Relaxed crystal structures

CaBr2 (Pnnm), no spin, relaxed in r2SCAN:
{"group": "Pnnm", "cell": {"a": 6.576, "b": 6.944, "c": 4.329}, "sites": [["Ca", "2a", 0, 0, 0], ["Br", "4g", 0.2633, 0.3376, 0]]}
